Relaxed crystal structures

LuCuTeSe (P21/m), relaxed in r2SCAN:
{"group": "P2_1/m", "cell": {"a": 7.136, "b": 4.171, "c": 6.904, "beta": 85.49}, "sites": [["Lu", "2e", 0.2681, 0.25, 0.0194], ["Cu", "2e", 0.0803, 0.75, 0.3663], ["Te", "2e", 0.8912, 0.25, 0.2571], ["Se", "2e", 0.4041, 0.75, 0.2274]]}

LaCuTeSe (P3m1), relaxed in r2SCAN:
{"group": "P3m1", "cell": {"a": 4.434, "c": 6.643}, "sites": [["La", "1a", 0, 0, 0], ["Te", "1b", "1/3", "2/3", 0.3101], ["Cu", "1c", "2/3", "1/3", 0.4076], ["Se", "1c", "2/3", "1/3", 0.7778]]}

LaCuTeSe (P21/m), relaxed in r2SCAN:
{"group": "P2_1/m", "cell": {"a": 6.26, "b": 4.534, "c": 8.333, "beta": 112.62}, "sites": [["La", "2e", 0.8314, 0.25, 0.1723], ["Se", "2e", 0.298, 0.25, 0.0796], ["Cu", "2e", 0.3788, 0.25, 0.3998], ["Te", "2e", 0.1827, 0.75, 0.4349]]}

LaCuTeSe (Pmmn), relaxed in r2SCAN:
{"group": "Pmmn", "origin": 1, "cell": {"a": 4.362, "b": 4.181, "c": 11.788}, "sites": [["La", "2a", 0, 0, 0.1587], ["Se", "2a", 0, 0, 0.8979], ["Cu", "2a", 0, 0, 0.5079], ["Te", "2b", 0, 0.5, 0.3705]]}

LuCuTeSe (P3m1), relaxed in r2SCAN:
{"group": "P3m1", "cell": {"a": 4.105, "c": 6.692}, "sites": [["Lu", "1a", 0, 0, 0], ["Se", "1b", "1/3", "2/3", 0.2456], ["Cu", "1c", "2/3", "1/3", 0.3528], ["Te", "1c", "2/3", "1/3", 0.7388]]}
